Relaxed structures from a DFT study of ZrCp(NMe2)3 adsorbed on amorphous Al2O3 with 7.2 OH per nm²

They can include metastable forms and reference structures, such as a clean host or a free molecule. Learned potentials proposed many of the starting structures, and made any amorphous part.

A slab (Al72C11H51N3O122Zr), relaxed in r2SCAN+rVV10 with the first 104 atoms held:
260
Lattice="14.9465 0 0 -0.4733 14.8365 0 0 0 36" pbc="T T F"
H 10.179 3.767 5
H 2.469 11.185 5
H 1.038 0.044 5.199
H 8.275 7.462 5.199
H 3.041 3.541 5.731
H 10.277 10.959 5.731
O 0.355 0.411 5.761
O 10.582 3.503 5.829
O 7.592 7.829 5.761
O 2.872 10.921 5.829
H 12.92 3.476 6.071
H 5.21 10.895 6.071
O 3.419 3.941 6.52
O 10.655 11.36 6.52
H 5.532 0.909 6.611
H 12.769 8.327 6.611
O 12.959 4.206 6.703
H 6.51 6.627 6.696
O 5.249 11.624 6.703
H 13.746 14.045 6.696
O 0.907 3.279 6.923
O 9.609 5.759 6.856
O 8.144 10.697 6.923
O 1.899 13.177 6.856
O 2.869 1.349 7.008
O 5.553 1.782 7.013
O 10.105 8.767 7.008
O 12.79 9.2 7.013
O 9.796 0.95 7.106
Al 0.861 1.464 7.097
Al 9.611 2.621 7.104
O 7.967 3.343 7.13
Al 11.228 4.802 7.081
O 2.086 8.368 7.106
Al 8.097 8.883 7.097
Al 1.901 10.039 7.104
O 0.257 10.761 7.13
Al 3.518 12.22 7.081
O 6.423 5.827 7.281
O 13.659 13.245 7.281
Al 8.091 5.105 7.485
Al 0.382 12.523 7.485
Al 4.02 2.601 7.626
O 11.853 6.381 7.639
Al 11.257 10.019 7.626
O 4.143 13.8 7.639
O 14.057 1.818 7.656
O 6.348 9.236 7.656
Al 2.06 4.405 7.78
Al 10.14 7.227 7.85
Al 9.296 11.824 7.78
Al 2.43 14.646 7.85
Al 14.329 3.701 7.858
Al 6.62 11.12 7.858
O 3.364 5.818 8.201
O 10.601 13.236 8.201
Al 6.812 2.434 8.336
O 10.482 3.667 8.326
Al 14.049 9.853 8.336
O 2.772 11.086 8.326
Al 10.332 0.011 8.432
O 1.192 0.202 8.424
Al 2.622 7.429 8.432
O 8.428 7.62 8.424
O 5.396 3.583 8.509
O 0.506 5.039 8.528
Al 5.085 5.312 8.5
O 12.633 11.001 8.509
O 7.743 12.458 8.528
Al 12.322 12.73 8.5
O 2.82 3.28 8.972
O 10.057 10.698 8.972
Al 12.64 7.015 9.114
Al 4.93 14.433 9.114
O 6.635 0.832 9.174
Al 13.199 1.683 9.16
O 8.344 5.219 9.245
O 13.872 8.251 9.174
Al 5.489 9.102 9.16
O 0.634 12.637 9.245
O 11.574 0.961 9.329
O 3.864 8.38 9.329
O 13.266 3.426 9.36
O 5.556 10.844 9.36
O 3.74 0.205 9.503
O 10.977 7.623 9.503
O 8.234 2.634 9.619
O 0.524 10.053 9.619
Al 7.493 6.851 9.739
O 1.411 7.275 9.674
Al -0.216 14.27 9.739
O 8.648 14.694 9.674
Al 9.451 3.925 9.782
Al 1.741 11.344 9.782
O 5.783 6.028 9.955
O 13.02 13.446 9.955
O 13.334 5.786 10.122
O 5.624 13.205 10.122
Al 0.323 5.853 10.183
Al 7.559 13.271 10.183
O 14.385 0.993 10.252
O 6.675 8.411 10.252
Al 7.978 1.094 10.604
Al 0.268 8.512 10.604
Al 2.663 3.528 10.647
Al 9.887 10.979 10.643
Al 12.509 4.329 10.699
Al 4.804 11.744 10.707
O 2.999 11.911 10.941
O 10.704 4.459 10.958
Al 2.935 0.379 11.088
Al 11.046 0.92 11.083
Al 10.18 7.834 11.087
Al 3.342 8.341 11.078
O 1.125 4.366 11.186
O 8.626 6.925 11.209
O 8.36 11.815 11.2
O 0.902 14.346 11.202
O 3.997 4.326 11.51
O 11.244 11.765 11.489
O 9.546 1.706 11.564
O 2.839 2.068 11.577
O 0.143 6.92 11.621
O 1.847 9.125 11.571
O 4.656 9.454 11.647
O 10.063 9.523 11.576
O 7.382 14.338 11.626
O 12.362 2.047 11.667
Al 5.18 5.743 11.681
Al 12.423 13.175 11.689
O 6.597 1.67 11.759
O 13.896 9.127 11.784
Al 13.955 1.246 11.897
Al 6.243 8.652 11.9
O 3.718 6.911 12.049
O 10.955 14.342 12.066
O 11.393 7.218 12.176
O 3.619 14.519 12.23
O 6.629 4.745 12.323
O 13.907 12.202 12.324
O 12.696 4.525 12.511
O 6.231 7.052 12.523
O 5.03 11.934 12.492
O 13.462 14.491 12.529
Al 7.815 6.27 12.697
Al 0.11 13.717 12.701
Al 5.41 0.732 12.789
Al 6.623 3.081 12.826
Al 10.825 4.837 12.813
Al 12.668 8.228 12.78
Al 13.916 10.546 12.843
Al 3.261 12.418 12.815
Al 0.672 3.863 12.863
O 6.817 9.914 12.944
Al 7.883 11.31 12.884
O 14.493 2.51 12.973
Al 10.918 10.864 13.029
Al 3.672 3.438 13.058
Al 9.469 2.041 13.308
O 9.098 5.142 13.339
Al 0.342 6.905 13.326
Al 1.81 9.523 13.308
Al 7.545 14.278 13.332
Al 4.855 10.28 13.401
O 1.466 12.661 13.368
O 5.037 2.419 13.512
Al 12.554 2.789 13.469
O 10.79 3.155 13.544
O 12.315 9.896 13.503
O 3.101 10.668 13.534
H 8.669 4.234 13.652
H 1.08 11.742 13.658
O 8.059 2.911 13.792
O 2.047 3.147 13.774
O 0.104 5.223 13.8
O 0.401 10.39 13.809
O 9.299 10.586 13.761
O 1.294 0.085 13.889
O 9.489 0.326 13.87
O 3.963 5.094 13.918
Al 3.512 7.007 13.911
O 13.622 7.233 13.923
O 8.559 7.448 13.904
O 1.794 7.779 13.879
O 11.244 12.515 13.896
O 7.361 12.631 13.904
Al 10.727 14.395 13.936
O 5.921 14.673 13.953
Al 13.16 5.449 14.078
O 4.593 8.544 14.109
O 12.314 1.094 14.19
O 11.379 5.751 14.326
Al 8.77 9.072 14.549
O 3.712 13.188 14.47
Al 1.488 1.668 14.618
Al 5.526 12.937 14.636
Al 9.871 6.539 14.845
Al 2.125 13.962 14.825
O 13.106 3.809 14.94
H 4.009 5.063 14.89
H 11.333 12.439 14.861
H 12.788 0.93 15.013
H 4.868 8.469 15.03
O 5.439 11.094 14.96
O 10.282 8.33 15.279
H 6.271 10.658 15.27
O 2.981 0.908 15.35
H 13.904 3.418 15.353
O 3.625 6.751 15.691
O 7.594 9.614 15.706
O 10.778 14.055 15.693
H 3.759 1.278 15.765
O 0.293 2.193 15.77
H 10.964 8.678 15.852
H 3.166 11.161 16.093
H 7.483 14.731 16.074
H 5.651 0.508 16.211
H 2.921 7.118 16.226
O 9.197 5.922 16.301
H 1.038 12.485 16.308
H 8.005 13.065 16.349
O 1.359 13.385 16.264
H 10.39 14.693 16.29
H 7.307 9.017 16.398
H 9.331 5.006 16.539
N 5.903 13.38 16.549
H 0.233 1.721 16.601
C 7.307 13.833 16.682
C 5.063 14.532 16.942
H 4.01 14.245 16.991
H 4.336 8.953 17.089
C 3.306 10.93 17.139
H 8.772 10.743 17.644
C 3.937 9.78 17.66
H 7.529 14.109 17.721
H 5.845 0.085 17.917
H 2.429 12.702 18.138
H 7.867 8.545 18.22
C 2.94 11.755 18.233
Zr 5.433 11.782 18.197
H 8.048 12.153 18.425
N 6.877 10.39 18.517
C 8.167 11.066 18.499
H 6.139 8.42 18.596
C 7.047 8.982 18.807
C 3.956 9.89 19.073
H 8.728 10.878 19.425
C 3.338 11.107 19.426
H 3.895 14.085 19.497
H 4.375 9.175 19.764
N 5.688 13.015 19.838
H 7.312 8.823 19.862
C 4.667 13.957 20.257
H 3.207 11.483 20.429
H 5.573 0.111 20.456
H 7.378 12.071 20.677
C 6.623 12.813 20.929
H 4.173 13.628 21.184
H 7.138 13.749 21.188
H 6.106 12.469 21.838

A slab (Al72C11H51N3O122Zr), relaxed in r2SCAN+rVV10 with the first 104 atoms held:
260
Lattice="14.9465 0 0 -0.4733 14.8365 0 0 0 36" pbc="T T F"
H 10.179 3.767 5
H 2.469 11.185 5
H 1.038 0.044 5.199
H 8.275 7.462 5.199
H 3.041 3.541 5.731
H 10.277 10.959 5.731
O 0.355 0.411 5.761
O 10.582 3.503 5.829
O 7.592 7.829 5.761
O 2.872 10.921 5.829
H 12.92 3.476 6.071
H 5.21 10.895 6.071
O 3.419 3.941 6.52
O 10.655 11.36 6.52
H 5.532 0.909 6.611
H 12.769 8.327 6.611
O 12.959 4.206 6.703
H 6.51 6.627 6.696
O 5.249 11.624 6.703
H 13.746 14.045 6.696
O 0.907 3.279 6.923
O 9.609 5.759 6.856
O 8.144 10.697 6.923
O 1.899 13.177 6.856
O 2.869 1.349 7.008
O 5.553 1.782 7.013
O 10.105 8.767 7.008
O 12.79 9.2 7.013
O 9.796 0.95 7.106
Al 0.861 1.464 7.097
Al 9.611 2.621 7.104
O 7.967 3.343 7.13
Al 11.228 4.802 7.081
O 2.086 8.368 7.106
Al 8.097 8.883 7.097
Al 1.901 10.039 7.104
O 0.257 10.761 7.13
Al 3.518 12.22 7.081
O 6.423 5.827 7.281
O 13.659 13.245 7.281
Al 8.091 5.105 7.485
Al 0.382 12.523 7.485
Al 4.02 2.601 7.626
O 11.853 6.381 7.639
Al 11.257 10.019 7.626
O 4.143 13.8 7.639
O 14.057 1.818 7.656
O 6.348 9.236 7.656
Al 2.06 4.405 7.78
Al 10.14 7.227 7.85
Al 9.296 11.824 7.78
Al 2.43 14.646 7.85
Al 14.329 3.701 7.858
Al 6.62 11.12 7.858
O 3.364 5.818 8.201
O 10.601 13.236 8.201
Al 6.812 2.434 8.336
O 10.482 3.667 8.326
Al 14.049 9.853 8.336
O 2.772 11.086 8.326
Al 10.332 0.011 8.432
O 1.192 0.202 8.424
Al 2.622 7.429 8.432
O 8.428 7.62 8.424
O 5.396 3.583 8.509
O 0.506 5.039 8.528
Al 5.085 5.312 8.5
O 12.633 11.001 8.509
O 7.743 12.458 8.528
Al 12.322 12.73 8.5
O 2.82 3.28 8.972
O 10.057 10.698 8.972
Al 12.64 7.015 9.114
Al 4.93 14.433 9.114
O 6.635 0.832 9.174
Al 13.199 1.683 9.16
O 8.344 5.219 9.245
O 13.872 8.251 9.174
Al 5.489 9.102 9.16
O 0.634 12.637 9.245
O 11.574 0.961 9.329
O 3.864 8.38 9.329
O 13.266 3.426 9.36
O 5.556 10.844 9.36
O 3.74 0.205 9.503
O 10.977 7.623 9.503
O 8.234 2.634 9.619
O 0.524 10.053 9.619
Al 7.493 6.851 9.739
O 1.411 7.275 9.674
Al -0.216 14.27 9.739
O 8.648 14.694 9.674
Al 9.451 3.925 9.782
Al 1.741 11.344 9.782
O 5.783 6.028 9.955
O 13.02 13.446 9.955
O 13.334 5.786 10.122
O 5.624 13.205 10.122
Al 0.323 5.853 10.183
Al 7.559 13.271 10.183
O 14.385 0.993 10.252
O 6.675 8.411 10.252
Al 7.978 1.094 10.604
Al 0.268 8.512 10.604
Al 2.661 3.559 10.641
Al 9.892 10.967 10.642
Al 12.513 4.324 10.701
Al 4.799 11.745 10.702
O 10.708 4.466 10.952
O 2.999 11.879 10.951
Al 2.944 0.416 11.088
Al 11.052 0.923 11.084
Al 10.175 7.825 11.086
Al 3.342 8.346 11.084
O 1.125 4.379 11.19
O 8.619 6.93 11.209
O 8.357 11.792 11.192
O 0.915 14.353 11.199
O 4 4.344 11.505
O 11.229 11.756 11.5
O 9.552 1.703 11.568
O 2.823 2.107 11.579
O 0.152 6.92 11.626
O 1.839 9.117 11.575
O 10.053 9.513 11.577
O 7.385 14.34 11.624
O 12.364 2.055 11.655
Al 5.186 5.751 11.688
O 4.652 9.482 11.653
Al 12.42 13.162 11.689
O 6.651 1.706 11.771
O 13.859 9.104 11.759
Al 13.948 1.234 11.897
Al 6.237 8.665 11.897
O 3.736 6.93 12.068
O 10.971 14.345 12.07
O 11.372 7.174 12.181
O 3.689 14.63 12.166
O 6.65 4.777 12.325
O 13.866 12.17 12.322
O 12.709 4.538 12.511
O 6.235 7.074 12.536
O 4.982 11.961 12.518
O 13.479 14.477 12.53
Al 7.823 6.292 12.709
Al 0.12 13.689 12.693
Al 5.437 0.798 12.779
Al 6.653 3.119 12.833
Al 10.848 4.882 12.805
Al 12.658 8.191 12.779
Al 13.876 10.512 12.831
Al 3.113 12.284 12.815
Al 0.684 3.845 12.87
Al 7.918 11.268 12.873
O 14.497 2.503 12.953
Al 3.661 3.415 13.042
O 6.774 9.935 12.966
Al 10.905 10.846 13.043
Al 9.488 2.064 13.309
O 9.118 5.172 13.346
Al 0.354 6.879 13.331
Al 1.774 9.468 13.319
O 1.382 12.532 13.271
Al 7.591 14.302 13.33
O 5.069 2.461 13.496
Al 12.56 2.803 13.459
O 10.803 3.182 13.53
O 12.287 9.855 13.499
Al 4.851 10.233 13.462
O 3.09 10.589 13.549
H 0.97 11.652 13.618
H 8.699 4.258 13.66
O 8.085 2.942 13.802
O 2.047 3.118 13.786
O 0.12 5.205 13.813
O 0.347 10.298 13.809
O 9.288 10.54 13.788
O 7.344 12.628 13.805
O 1.359 0.014 13.888
O 9.516 0.343 13.882
O 3.959 5.082 13.911
Al 3.534 6.986 13.941
O 13.633 7.215 13.919
O 8.564 7.463 13.924
O 1.815 7.743 13.889
O 11.2 12.496 13.905
Al 10.763 14.407 13.947
O 5.928 14.651 13.922
Al 13.174 5.434 14.1
Al 5.446 12.882 14.087
O 12.344 1.108 14.174
O 4.635 8.537 14.169
O 11.396 5.759 14.349
O 3.663 13.213 14.329
Al 1.452 1.624 14.618
Al 8.759 9.057 14.646
O 13.118 3.796 14.939
H 4.097 4.998 14.868
Al 9.863 6.513 14.862
H 5.194 8.345 14.931
O 5.392 11.245 14.947
H 11.271 12.436 14.874
Al 2.19 14.031 14.924
H 12.894 0.95 14.953
H 13.913 3.352 15.323
O 10.252 8.297 15.376
H 6.191 10.859 15.36
O 2.906 0.943 15.475
O 0.149 2.091 15.667
O 3.67 6.682 15.701
O 10.851 14.061 15.692
O 7.532 9.57 15.769
H 10.895 8.612 16.009
O 9.171 5.85 16.288
H 3.409 7.39 16.291
O 1.547 13.21 16.296
H 10.498 14.692 16.317
H 3.2 1.285 16.383
H 5.243 2.449 16.395
H 1.688 12.265 16.352
H 9.281 4.921 16.486
H 0.297 1.952 16.634
H 7.46 9.108 16.606
H 1.827 3.559 16.811
H 2.356 5.239 16.776
H 0.639 4.824 17.053
H 4.967 0.149 17.17
H 4.335 3.752 17.19
C 4.801 2.775 17.347
C 1.678 4.543 17.284
H 14.128 14.69 17.6
N 3.821 1.802 17.832
H 13.32 1.985 17.924
C 4.473 0.52 18.081
H 5.625 2.913 18.062
H 0.815 14.582 18.198
C 0.316 0.203 18.404
N 0.404 1.656 18.422
H 3.271 14.6 18.377
C 14.057 2.261 18.693
H 14.137 3.35 18.703
N 1.924 4.48 18.719
H 5.246 0.594 18.86
H 2.546 6.479 18.929
Zr 2.212 2.507 19.06
H 0.817 6.208 19.184
C 1.814 5.772 19.344
H 14.4 14.639 19.353
H 13.649 1.938 19.664
H 1.983 5.698 20.417
H 4.797 1.879 20.823
H 2.87 0.005 20.855
C 2.734 1.061 21.041
C 3.75 2.048 21.026
C 1.506 1.7 21.337
C 3.148 3.294 21.296
H 3.657 4.246 21.333
H 0.543 1.217 21.414
C 1.76 3.08 21.488
H 1.021 3.839 21.697

A slab (Al72C11H51N3O122Zr), relaxed in r2SCAN+rVV10 with the first 104 atoms held:
260
Lattice="14.9465 0 0 -0.4733 14.8365 0 0 0 36" pbc="T T F"
H 10.179 3.767 5
H 2.469 11.185 5
H 1.038 0.044 5.199
H 8.275 7.462 5.199
H 3.041 3.541 5.731
H 10.277 10.959 5.731
O 0.355 0.411 5.761
O 10.582 3.503 5.829
O 7.592 7.829 5.761
O 2.872 10.921 5.829
H 12.92 3.476 6.071
H 5.21 10.895 6.071
O 3.419 3.941 6.52
O 10.655 11.36 6.52
H 5.532 0.909 6.611
H 12.769 8.327 6.611
O 12.959 4.206 6.703
H 6.51 6.627 6.696
O 5.249 11.624 6.703
H 13.746 14.045 6.696
O 0.907 3.279 6.923
O 9.609 5.759 6.856
O 8.144 10.697 6.923
O 1.899 13.177 6.856
O 2.869 1.349 7.008
O 5.553 1.782 7.013
O 10.105 8.767 7.008
O 12.79 9.2 7.013
O 9.796 0.95 7.106
Al 0.861 1.464 7.097
Al 9.611 2.621 7.104
O 7.967 3.343 7.13
Al 11.228 4.802 7.081
O 2.086 8.368 7.106
Al 8.097 8.883 7.097
Al 1.901 10.039 7.104
O 0.257 10.761 7.13
Al 3.518 12.22 7.081
O 6.423 5.827 7.281
O 13.659 13.245 7.281
Al 8.091 5.105 7.485
Al 0.382 12.523 7.485
Al 4.02 2.601 7.626
O 11.853 6.381 7.639
Al 11.257 10.019 7.626
O 4.143 13.8 7.639
O 14.057 1.818 7.656
O 6.348 9.236 7.656
Al 2.06 4.405 7.78
Al 10.14 7.227 7.85
Al 9.296 11.824 7.78
Al 2.43 14.646 7.85
Al 14.329 3.701 7.858
Al 6.62 11.12 7.858
O 3.364 5.818 8.201
O 10.601 13.236 8.201
Al 6.812 2.434 8.336
O 10.482 3.667 8.326
Al 14.049 9.853 8.336
O 2.772 11.086 8.326
Al 10.332 0.011 8.432
O 1.192 0.202 8.424
Al 2.622 7.429 8.432
O 8.428 7.62 8.424
O 5.396 3.583 8.509
O 0.506 5.039 8.528
Al 5.085 5.312 8.5
O 12.633 11.001 8.509
O 7.743 12.458 8.528
Al 12.322 12.73 8.5
O 2.82 3.28 8.972
O 10.057 10.698 8.972
Al 12.64 7.015 9.114
Al 4.93 14.433 9.114
O 6.635 0.832 9.174
Al 13.199 1.683 9.16
O 8.344 5.219 9.245
O 13.872 8.251 9.174
Al 5.489 9.102 9.16
O 0.634 12.637 9.245
O 11.574 0.961 9.329
O 3.864 8.38 9.329
O 13.266 3.426 9.36
O 5.556 10.844 9.36
O 3.74 0.205 9.503
O 10.977 7.623 9.503
O 8.234 2.634 9.619
O 0.524 10.053 9.619
Al 7.493 6.851 9.739
O 1.411 7.275 9.674
Al -0.216 14.27 9.739
O 8.648 14.694 9.674
Al 9.451 3.925 9.782
Al 1.741 11.344 9.782
O 5.783 6.028 9.955
O 13.02 13.446 9.955
O 13.334 5.786 10.122
O 5.624 13.205 10.122
Al 0.323 5.853 10.183
Al 7.559 13.271 10.183
O 14.385 0.993 10.252
O 6.675 8.411 10.252
Al 7.978 1.094 10.604
Al 0.268 8.512 10.604
Al 2.668 3.556 10.642
Al 12.51 4.335 10.695
Al 9.859 10.91 10.663
Al 4.813 11.747 10.696
O 10.7 4.448 10.968
O 3.009 11.88 10.953
Al 2.947 0.414 11.086
Al 11.038 0.931 11.066
Al 10.102 7.824 11.059
Al 3.369 8.347 11.092
O 1.126 4.37 11.193
O 8.606 6.82 11.204
O 8.368 11.863 11.181
O 0.91 14.376 11.224
O 9.567 9.414 11.422
O 4.008 4.344 11.505
O 11.229 11.661 11.531
O 9.541 1.712 11.57
O 2.845 2.102 11.578
O 0.145 6.924 11.615
O 1.864 9.126 11.569
O 7.357 14.356 11.609
O 12.361 2.022 11.698
Al 5.19 5.76 11.688
O 4.696 9.451 11.69
O 6.629 1.702 11.772
O 13.908 9.135 11.802
Al 12.388 13.157 11.769
Al 13.966 1.239 11.889
Al 6.318 8.669 11.903
O 10.932 14.357 12.021
O 3.725 6.92 12.071
O 11.346 7.362 12.191
O 3.663 14.597 12.192
O 13.95 12.212 12.283
O 6.63 4.763 12.356
O 12.691 4.511 12.5
O 6.238 7.075 12.536
O 5.02 11.947 12.507
O 13.461 14.506 12.554
Al 7.813 6.269 12.712
Al 0.104 13.721 12.714
Al 5.434 0.771 12.781
Al 6.642 3.102 12.849
Al 10.815 4.785 12.821
Al 12.646 8.293 12.818
Al 13.943 10.57 12.823
Al 7.996 11.252 12.83
Al 3.163 12.301 12.8
Al 0.68 3.845 12.872
O 14.488 2.502 12.971
Al 3.678 3.428 13.039
O 6.841 9.929 12.988
Al 9.474 2.028 13.312
Al 0.324 6.899 13.318
Al 1.801 9.489 13.31
Al 11.073 11.17 13.259
O 1.443 12.626 13.349
Al 7.591 14.272 13.297
O 9.096 5.14 13.39
O 5.058 2.435 13.519
Al 12.567 2.75 13.478
O 12.356 9.977 13.539
Al 4.873 10.2 13.459
O 3.118 10.61 13.538
O 10.798 3.131 13.56
H 8.669 4.229 13.705
H 1.026 11.704 13.67
O 8.073 2.904 13.823
O 2.061 3.124 13.773
O 0.097 5.216 13.789
O 0.418 10.399 13.809
O 9.431 10.633 13.759
O 7.385 12.601 13.794
O 11.558 12.747 13.837
O 9.503 0.308 13.87
O 3.952 5.082 13.92
Al 3.497 6.98 13.929
O 13.608 7.235 13.913
O 8.584 7.477 13.89
O 1.778 7.763 13.882
Al 10.82 14.374 13.902
O 5.941 14.622 13.918
O 1.28 0.036 13.998
Al 13.155 5.444 14.051
Al 5.491 12.836 14.085
O 4.591 8.513 14.197
O 12.286 1.072 14.31
O 11.381 5.734 14.288
O 3.723 13.17 14.348
Al 8.883 9.092 14.551
Al 1.536 1.657 14.659
Al 9.871 6.517 14.813
Al 2.178 13.924 14.832
O 13.117 3.8 14.93
H 3.973 5.032 14.892
O 5.447 11.196 14.948
H 4.751 8.445 15.147
H 12.296 1.206 15.289
H 13.95 3.435 15.306
O 10.361 8.278 15.281
H 6.286 10.83 15.299
O 3.038 0.87 15.352
H 12.148 12.546 15.587
O 3.559 6.707 15.705
O 0.405 2.344 15.783
O 7.793 9.693 15.776
O 10.403 14.116 15.752
H 9.508 14.468 15.811
H 3.769 1.215 15.864
H 11.524 10.344 15.989
H 10.786 8.481 16.113
H 10.026 1.611 16.159
H 10.945 3.116 16.229
H 2.844 7.051 16.238
O 9.246 5.931 16.307
H 13.663 10.768 16.279
H 10.218 11.51 16.294
O 1.579 13.145 16.259
H 7.484 9.048 16.417
H 1.986 12.298 16.449
H 0.069 1.839 16.524
H 9.279 5 16.523
H 14.294 12.396 16.527
C 11.191 11.161 16.637
N 12.176 12.254 16.576
C 10.66 2.224 16.802
C 13.518 11.7 16.837
H 13.745 14.827 16.757
N 11.844 1.5 17.256
H 12.919 3.303 17.508
H 0.033 13.935 17.634
H 10.042 2.56 17.651
H 11.104 10.786 17.658
Zr 11.33 14.251 17.734
H 8.172 14.676 17.813
C 14.168 14.656 17.762
H 13.633 11.497 17.904
H 8.945 12.123 18.037
H 0.158 0.764 18.093
C 12.605 2.427 18.089
H 13.485 1.951 18.517
C 8.917 14.296 18.498
C 9.329 12.949 18.616
N 13.145 14.223 18.695
H 11.996 2.802 18.927
C 10.118 0.227 19.433
H 10.04 1.294 19.58
C 10.322 12.884 19.62
H -0.376 13.135 19.795
H 10.841 11.995 19.947
C 13.747 13.845 19.951
C 10.513 14.194 20.125
H 14.174 14.715 20.473
H 13.021 13.375 20.612
H 11.205 14.488 20.897

The free adsorbate (C11H23N3Zr), relaxed in r2SCAN+rVV10:
38
C11H23N3Zr
Zr 0.101 -0.2 0.128
C 1.272 -1.157 2.197
C 2.249 -1.182 1.183
C 1.835 -2.113 0.197
C 0.605 -2.669 0.608
C 0.247 -2.067 1.838
H 1.285 -0.54 3.083
H 3.149 -0.585 1.155
H 2.363 -2.355 -0.713
H 0.026 -3.402 0.068
H -0.644 -2.273 2.413
C -2.109 1.628 1.503
N -0.717 1.308 1.294
C 0.145 2.116 2.127
H -2.425 1.451 2.544
H -2.314 2.688 1.285
H -2.745 1.028 0.85
H -0.036 1.951 3.202
H -0.002 3.19 1.936
H 1.198 1.895 1.931
C -1.62 -0.781 -2.469
N -1.49 -0.809 -1.03
C -2.553 -1.573 -0.415
H -1.604 -1.794 -2.9
H -2.569 -0.316 -2.776
H -0.804 -0.213 -2.916
H -3.539 -1.13 -0.621
H -2.58 -2.614 -0.776
H -2.438 -1.603 0.673
C 0.719 1.948 -1.732
N 1.363 0.763 -1.186
C 2.722 0.664 -1.655
H -0.317 2.03 -1.386
H 0.696 1.919 -2.832
H 1.239 2.871 -1.435
H 2.763 0.604 -2.753
H 3.318 1.543 -1.363
H 3.212 -0.223 -1.255
